Relaxed structures: Fm-3m NaCl(100) on Pnma CsPbBr3(010)

9 cells of NaCl(100) on 2 of CsPbBr3(010), with [01-1] along [101]; the film is strained by +1.2% and −4.7% in the plane and +1.0% along its normal. The learned potential PET-MAD placed the film on the substrate, for up to three pairs of terminations. DFT then relaxed up to 6 Å on each side of the interface, with the rest of the substrate held and the rest of the film rigid, and the same atoms of each slab alone.

The interface (48 Br, 63 Cl, 16 Cs, 63 Na and 16 Pb atoms), relaxed in r2SCAN+rVV10:
206
Lattice="7.9385 8.429 0 -7.9385 8.429 0 0 0 53.76" pbc="T T F"
Br 3.622 4.257 6.507
Br -7.605 8.458 6.502
Br 0.334 8.458 6.502
Br 3.622 12.686 6.507
Cs -0.029 3.66 6.789
Cs -3.928 7.874 6.789
Cs 4.011 7.874 6.789
Cs -0.029 12.089 6.789
Br -1.514 5.88 9.111
Br -2.453 10.093 9.108
Br 5.485 10.093 9.108
Br -1.514 14.309 9.111
Pb 3.96 4.213 9.429
Pb -7.927 8.424 9.425
Pb 0.011 8.424 9.425
Pb 3.96 12.642 9.429
Br 1.503 2.573 9.899
Br -5.47 6.785 9.898
Br 2.468 6.785 9.898
Br 1.503 11.002 9.899
Br -3.457 4.184 12.461
Cs 0.179 4.796 12.461
Br -0.513 8.398 12.461
Br 7.426 8.398 12.461
Cs -4.148 9.011 12.461
Cs 3.791 9.011 12.461
Br -3.457 12.613 12.461
Cs 0.179 13.225 12.461
Br 1.507 2.561 14.991
Br -5.476 6.776 14.991
Br 2.463 6.776 14.991
Br 1.507 10.99 14.991
Pb 0 0 15.4
Pb -3.969 4.215 15.4
Pb 3.969 4.215 15.4
Pb 0 8.429 15.4
Br -1.507 5.868 15.808
Br -2.463 10.082 15.808
Br 5.476 10.082 15.808
Br -1.507 14.297 15.808
Cs -0.179 3.633 18.339
Br 3.457 4.245 18.339
Cs -3.791 7.847 18.339
Cs 4.148 7.847 18.339
Br -7.426 8.46 18.339
Br 0.513 8.46 18.339
Cs -0.179 12.062 18.339
Br 3.457 12.674 18.339
Br -1.507 5.868 20.87
Br -2.463 10.082 20.87
Br 5.476 10.082 20.87
Br -1.507 14.297 20.87
Pb 0 0 21.278
Pb -3.969 4.215 21.278
Pb 3.969 4.215 21.278
Pb 0 8.429 21.278
Br 1.507 2.561 21.686
Br -5.476 6.776 21.686
Br 2.463 6.776 21.686
Br 1.507 10.99 21.686
Br -0.585 8.304 24.22
Cs -4.223 8.977 24.205
Cs 3.885 8.982 24.245
Cs 0.169 13.289 24.17
Br -3.483 4.281 24.253
Cs 0.219 4.702 24.263
Br 7.658 8.673 24.296
Br -3.599 12.559 24.277
Br 1.578 10.931 26.427
Br 2.367 6.723 26.567
Br -5.617 6.777 26.694
Br 1.537 2.67 27.021
Br -1.621 14.532 26.993
Pb -3.958 4.321 27.133
Pb -0.048 8.501 27.072
Pb 0 0.137 27.193
Pb 3.996 4.311 27.159
Br -2.545 10.03 27.195
Br -1.424 5.826 27.269
Br 5.39 10.165 27.31
Na -3.667 8.529 29.926
Cl -6.391 8.476 30.115
Na 1.586 2.895 30.239
Cl -3.721 5.555 30.16
Na -1.016 5.59 30.235
Cl -0.963 8.474 30.197
Cl 1.651 5.679 30.312
Na -1.021 11.325 30.32
Cl 1.645 11.26 30.305
Cl -3.698 11.436 30.273
Na 1.587 14.075 30.353
Cl -1.013 2.819 30.476
Cl 4.269 8.429 30.495
Na 1.672 8.453 30.504
Na 4.302 11.136 30.45
Cl -1.02 14.109 30.52
Na 4.286 5.754 30.578
Na 6.866 8.475 30.619
Cl -3.675 8.47 32.981
Cl 1.633 2.837 33.142
Na 1.607 5.638 33.145
Na -3.667 5.669 33.102
Cl -1.036 5.684 33.12
Na -6.301 8.483 33.131
Na -1.042 8.464 33.133
Na -3.674 11.27 33.138
Cl -1.03 11.255 33.146
Na 1.617 11.293 33.148
Na -1.016 2.878 33.208
Cl 1.604 8.47 33.214
Na 4.263 8.474 33.245
Cl 4.263 11.29 33.204
Na -1.017 14.068 33.238
Cl 1.638 14.108 33.157
Cl 4.259 5.654 33.262
Cl 6.931 8.471 33.272
Cl -1.025 2.851 35.984
Na 1.621 2.851 35.984
Cl -3.671 5.661 35.984
Na -1.025 5.661 35.984
Cl 1.621 5.661 35.984
Na 4.267 5.661 35.984
Cl -6.318 8.47 35.984
Na -3.671 8.47 35.984
Cl -1.025 8.47 35.984
Na 1.621 8.47 35.984
Cl 4.267 8.47 35.984
Na 6.913 8.47 35.984
Cl -3.672 11.28 35.984
Na -1.025 11.28 35.984
Cl 1.621 11.28 35.984
Na 4.267 11.28 35.984
Cl -1.025 14.09 35.984
Na 1.621 14.09 35.984
Na -1.025 2.851 38.787
Cl 1.621 2.851 38.787
Na -3.671 5.661 38.787
Cl -1.025 5.661 38.787
Na 1.621 5.661 38.787
Cl 4.267 5.661 38.787
Na -6.318 8.47 38.787
Cl -3.671 8.47 38.787
Na -1.025 8.47 38.787
Cl 1.621 8.47 38.787
Na 4.267 8.47 38.787
Cl 6.913 8.47 38.787
Na -3.672 11.28 38.787
Cl -1.025 11.28 38.787
Na 1.621 11.28 38.787
Cl 4.267 11.28 38.787
Na -1.025 14.09 38.787
Cl 1.621 14.09 38.787
Cl -1.025 2.851 41.591
Na 1.621 2.851 41.591
Cl -3.671 5.661 41.591
Na -1.025 5.661 41.591
Cl 1.621 5.661 41.591
Na 4.267 5.661 41.591
Cl -6.318 8.47 41.591
Na -3.671 8.47 41.591
Cl -1.025 8.47 41.591
Na 1.621 8.47 41.591
Cl 4.267 8.47 41.591
Na 6.913 8.47 41.591
Cl -3.672 11.28 41.591
Na -1.025 11.28 41.591
Cl 1.621 11.28 41.591
Na 4.267 11.28 41.591
Cl -1.025 14.09 41.591
Na 1.621 14.09 41.591
Na -1.016 2.858 44.412
Cl 1.627 2.851 44.378
Na -3.662 5.668 44.412
Cl -1.019 5.661 44.378
Na 1.63 5.668 44.412
Cl 4.274 5.661 44.378
Na -6.308 8.478 44.412
Cl -3.665 8.47 44.378
Na -1.016 8.478 44.412
Cl 1.627 8.47 44.378
Na 4.277 8.478 44.412
Cl 6.92 8.47 44.378
Na -3.662 11.287 44.412
Cl -1.019 11.28 44.378
Na 1.63 11.287 44.412
Cl 4.274 11.28 44.378
Na -1.016 14.097 44.412
Cl 1.628 14.09 44.378
Na 1.625 2.854 47.137
Na -1.021 5.664 47.137
Na 4.271 5.664 47.137
Na -3.667 8.473 47.137
Na 1.625 8.473 47.137
Na 6.917 8.473 47.137
Na -1.021 11.283 47.137
Na 4.271 11.283 47.137
Na 1.625 14.093 47.137
Cl -1.021 2.852 47.249
Cl -3.667 5.661 47.249
Cl 1.625 5.661 47.249
Cl -6.313 8.471 47.249
Cl -1.021 8.471 47.249
Cl 4.271 8.471 47.249
Cl -3.667 11.281 47.249
Cl 1.625 11.281 47.249
Cl -1.021 14.09 47.249

The strained slab of Fm-3m NaCl(100) alone (63 Cl and 63 Na atoms), relaxed in r2SCAN+rVV10:
126
Lattice="7.9385 8.429 0 -7.9385 8.429 0 0 0 30.24" pbc="T T F"
Cl -1.02 2.844 6.669
Cl -3.666 5.651 6.665
Cl 1.626 5.654 6.662
Cl -6.313 8.463 6.664
Cl -1.021 8.463 6.664
Cl 4.273 8.464 6.659
Cl -3.666 11.274 6.665
Cl 1.625 11.272 6.662
Cl -1.021 14.084 6.663
Na 1.626 2.845 6.779
Na -1.02 5.656 6.778
Na 4.272 5.658 6.773
Na -3.668 8.462 6.775
Na 1.626 8.466 6.774
Na 6.918 8.462 6.787
Na -1.021 11.278 6.778
Na 4.272 11.273 6.775
Na 1.624 14.085 6.777
Na -1.023 2.848 9.489
Cl 1.623 2.844 9.53
Na -3.671 5.653 9.488
Cl -1.024 5.652 9.529
Na 1.623 5.654 9.487
Cl 4.269 5.657 9.527
Na -6.316 8.465 9.484
Cl -3.67 8.462 9.527
Na -1.024 8.462 9.485
Cl 1.623 8.46 9.526
Na 4.269 8.465 9.483
Cl 6.914 8.46 9.526
Na -3.668 11.271 9.485
Cl -1.023 11.271 9.529
Na 1.624 11.271 9.487
Cl 4.268 11.271 9.529
Na -1.024 14.081 9.485
Cl 1.622 14.08 9.528
Cl -1.024 2.845 12.316
Na 1.622 2.845 12.316
Cl -3.67 5.654 12.316
Na -1.024 5.654 12.316
Cl 1.622 5.654 12.316
Na 4.269 5.654 12.316
Cl -6.316 8.464 12.316
Na -3.67 8.464 12.316
Cl -1.024 8.464 12.316
Na 1.622 8.464 12.316
Cl 4.269 8.464 12.316
Na 6.915 8.464 12.316
Cl -3.67 11.274 12.316
Na -1.024 11.274 12.316
Cl 1.622 11.274 12.316
Na 4.269 11.274 12.316
Cl -1.024 14.083 12.316
Na 1.622 14.083 12.316
Na -1.024 2.845 15.119
Cl 1.622 2.845 15.119
Na -3.67 5.654 15.119
Cl -1.024 5.654 15.119
Na 1.622 5.654 15.119
Cl 4.269 5.654 15.119
Na -6.316 8.464 15.119
Cl -3.67 8.464 15.119
Na -1.024 8.464 15.119
Cl 1.622 8.464 15.119
Na 4.269 8.464 15.119
Cl 6.915 8.464 15.119
Na -3.67 11.274 15.119
Cl -1.024 11.274 15.119
Na 1.622 11.274 15.119
Cl 4.269 11.274 15.119
Na -1.024 14.083 15.119
Cl 1.622 14.083 15.119
Cl -1.024 2.845 17.923
Na 1.622 2.845 17.923
Cl -3.67 5.654 17.923
Na -1.024 5.654 17.923
Cl 1.622 5.654 17.923
Na 4.269 5.654 17.923
Cl -6.316 8.464 17.923
Na -3.67 8.464 17.923
Cl -1.024 8.464 17.923
Na 1.622 8.464 17.923
Cl 4.269 8.464 17.923
Na 6.915 8.464 17.923
Cl -3.67 11.274 17.923
Na -1.024 11.274 17.923
Cl 1.622 11.274 17.923
Na 4.269 11.274 17.923
Cl -1.024 14.083 17.923
Na 1.622 14.083 17.923
Cl 1.629 2.844 20.71
Na -1.014 2.852 20.744
Na -3.66 5.662 20.744
Cl -1.017 5.654 20.71
Na 1.632 5.662 20.744
Cl 4.275 5.654 20.71
Na -6.307 8.471 20.744
Cl -3.663 8.464 20.71
Na -1.014 8.471 20.744
Cl 1.629 8.464 20.71
Na 4.278 8.471 20.744
Cl 6.921 8.464 20.71
Na -3.66 11.281 20.744
Cl -1.017 11.273 20.71
Na 1.632 11.281 20.744
Cl 4.275 11.273 20.71
Na -1.014 14.091 20.744
Cl 1.629 14.083 20.71
Na 1.626 2.847 23.469
Na -1.02 5.657 23.469
Na 4.273 5.657 23.469
Na -3.666 8.467 23.469
Na 1.626 8.467 23.469
Na 6.919 8.467 23.469
Na -1.02 11.276 23.469
Na 4.273 11.276 23.469
Na 1.626 14.086 23.469
Cl -1.019 2.845 23.582
Cl -3.666 5.655 23.582
Cl 1.627 5.655 23.582
Cl -6.312 8.464 23.582
Cl -1.019 8.464 23.582
Cl 4.273 8.464 23.582
Cl -3.666 11.274 23.582
Cl 1.627 11.274 23.582
Cl -1.019 14.084 23.582

The interface (48 Br, 63 Cl, 16 Cs, 63 Na and 16 Pb atoms), relaxed in r2SCAN+rVV10:
206
Lattice="7.9385 8.429 0 -7.9385 8.429 0 0 0 56" pbc="T T F"
Br 1.505 2.503 7.567
Br -5.462 6.724 7.568
Br 2.477 6.724 7.568
Br 1.505 10.932 7.567
Pb 0.044 8.354 7.79
Pb -4.011 12.571 7.79
Pb 3.928 12.571 7.79
Pb 0.044 16.783 7.79
Br -2.333 10.151 8.349
Br 5.606 10.151 8.349
Br -1.63 5.936 8.355
Br -1.63 14.365 8.355
Br 3.457 4.221 10.62
Br -7.423 8.433 10.616
Br 0.515 8.433 10.616
Br 3.457 12.65 10.62
Cs -0.17 3.653 10.667
Cs -3.786 7.87 10.665
Cs 4.153 7.87 10.665
Cs -0.171 12.082 10.667
Br -1.507 5.868 13.212
Br -2.463 10.082 13.212
Br 5.476 10.082 13.212
Br -1.507 14.297 13.212
Pb 0 0 13.621
Pb -3.969 4.215 13.621
Pb 3.969 4.215 13.621
Pb 0 8.429 13.621
Br 1.507 2.561 14.029
Br -5.476 6.776 14.029
Br 2.463 6.776 14.029
Br 1.507 10.99 14.029
Br -3.457 4.184 16.56
Cs 0.179 4.796 16.56
Br -0.513 8.398 16.56
Br 7.426 8.398 16.56
Cs -4.148 9.011 16.56
Cs 3.791 9.011 16.56
Br -3.457 12.613 16.56
Cs 0.179 13.225 16.56
Br 1.507 2.561 19.091
Br -5.476 6.776 19.091
Br 2.463 6.776 19.091
Br 1.507 10.99 19.091
Pb 0 0 19.499
Pb -3.969 4.215 19.499
Pb 3.969 4.215 19.499
Pb 0 8.429 19.499
Br -1.507 5.868 19.907
Br -2.463 10.082 19.907
Br 5.476 10.082 19.907
Br -1.507 14.297 19.907
Cs -0.179 3.633 22.438
Br 3.457 4.245 22.438
Cs -3.791 7.847 22.438
Cs 4.148 7.847 22.438
Br -7.426 8.46 22.438
Br 0.513 8.46 22.438
Cs -0.179 12.062 22.438
Br 3.457 12.674 22.438
Br -1.576 14.367 24.922
Br -2.45 10.132 24.973
Br 5.561 10.083 25.037
Br -1.513 5.863 25.074
Pb -3.936 4.186 25.414
Pb -0.029 8.459 25.407
Pb 3.955 4.231 25.452
Pb -7.889 8.408 25.453
Br 1.653 10.835 25.463
Br -5.439 6.741 25.668
Br 2.356 6.706 25.84
Br 1.502 2.578 25.98
Cs 0.148 12.938 27.826
Cs 4.028 8.82 28.111
Cs -4.049 8.984 28.112
Cs -0.042 4.966 28.24
Br -0.317 8.77 28.366
Br 4.027 12.521 28.381
Br -3.428 12.642 28.362
Br -0.272 16.524 28.377
Na -0.041 9.869 31.276
Na -2.707 12.799 31.29
Cl 0.001 12.782 31.319
Na 2.705 12.787 31.327
Na -0.037 15.694 31.296
Cl -5.283 7.225 31.357
Cl 5.225 7.234 31.436
Cl 2.646 9.926 31.388
Cl -2.712 9.933 31.452
Cl -0.021 1.637 31.598
Cl 2.568 4.365 31.582
Cl -0.015 7.037 31.583
Cl -2.603 4.381 31.691
Na -2.653 7.146 31.683
Na 2.61 7.133 31.705
Na -5.34 10.023 31.72
Na 5.288 10.038 31.692
Na -0.015 4.323 31.904
Na -0.024 12.787 34.214
Na -5.33 7.149 34.286
Na 5.282 7.153 34.298
Na -2.656 10.009 34.31
Cl -0.023 9.979 34.263
Na 2.606 10.005 34.297
Cl -2.66 12.795 34.277
Cl 2.612 12.792 34.283
Cl -0.021 15.594 34.269
Na -0.029 1.52 34.383
Na -2.684 4.37 34.416
Na 2.644 4.366 34.38
Cl -2.683 7.192 34.401
Na -0.028 7.193 34.378
Cl 2.628 7.185 34.405
Cl -5.31 9.972 34.41
Cl 5.254 9.972 34.404
Cl -0.016 4.359 34.511
Cl -0.024 1.554 37.166
Cl -2.671 4.364 37.166
Na -0.024 4.364 37.166
Cl 2.622 4.364 37.166
Cl -5.317 7.173 37.166
Na -2.671 7.173 37.166
Cl -0.024 7.173 37.166
Na 2.622 7.173 37.166
Cl 5.268 7.173 37.166
Na -5.317 9.983 37.166
Cl -2.671 9.983 37.166
Na -0.024 9.983 37.166
Cl 2.622 9.983 37.166
Na 5.268 9.983 37.166
Na -2.671 12.793 37.166
Cl -0.024 12.793 37.166
Na 2.622 12.793 37.166
Na -0.024 15.602 37.166
Na -0.024 1.554 39.969
Na -2.671 4.364 39.969
Cl -0.024 4.364 39.969
Na 2.622 4.364 39.969
Na -5.317 7.173 39.969
Cl -2.671 7.173 39.969
Na -0.024 7.173 39.969
Cl 2.622 7.173 39.969
Na 5.268 7.173 39.969
Cl -5.317 9.983 39.969
Na -2.671 9.983 39.969
Cl -0.024 9.983 39.969
Na 2.622 9.983 39.969
Cl 5.268 9.983 39.969
Cl -2.671 12.793 39.969
Na -0.024 12.793 39.969
Cl 2.622 12.793 39.969
Cl -0.024 15.602 39.969
Cl -0.024 1.554 42.772
Cl -2.671 4.364 42.772
Na -0.024 4.364 42.772
Cl 2.622 4.364 42.772
Cl -5.317 7.173 42.772
Na -2.671 7.173 42.772
Cl -0.024 7.173 42.772
Na 2.622 7.173 42.772
Cl 5.268 7.173 42.772
Na -5.317 9.983 42.772
Cl -2.671 9.983 42.772
Na -0.024 9.983 42.772
Cl 2.622 9.983 42.772
Na 5.268 9.983 42.772
Na -2.671 12.793 42.772
Cl -0.024 12.793 42.772
Na 2.622 12.793 42.772
Na -0.024 15.602 42.772
Na -0.015 1.562 45.593
Na -2.661 4.371 45.593
Cl -0.018 4.364 45.559
Na 2.631 4.371 45.593
Na -5.307 7.181 45.593
Cl -2.664 7.173 45.559
Na -0.015 7.181 45.593
Cl 2.629 7.173 45.559
Na 5.278 7.181 45.593
Cl -5.31 9.983 45.559
Na -2.661 9.991 45.593
Cl -0.018 9.983 45.559
Na 2.631 9.991 45.593
Cl 5.275 9.983 45.559
Cl -2.664 12.793 45.559
Na -0.015 12.8 45.593
Cl 2.629 12.793 45.559
Cl -0.018 15.602 45.559
Na -0.02 4.367 48.319
Na -2.667 7.176 48.319
Na 2.626 7.176 48.319
Na -5.313 9.986 48.319
Na -0.02 9.986 48.319
Na 5.272 9.986 48.319
Na -2.667 12.796 48.319
Na 2.626 12.796 48.319
Na -0.02 15.605 48.319
Cl -0.02 1.555 48.431
Cl -2.666 4.364 48.431
Cl 2.626 4.364 48.431
Cl -5.312 7.174 48.431
Cl -0.02 7.174 48.431
Cl 5.272 7.174 48.431
Cl -2.666 9.984 48.431
Cl 2.626 9.984 48.431
Cl -0.02 12.793 48.431
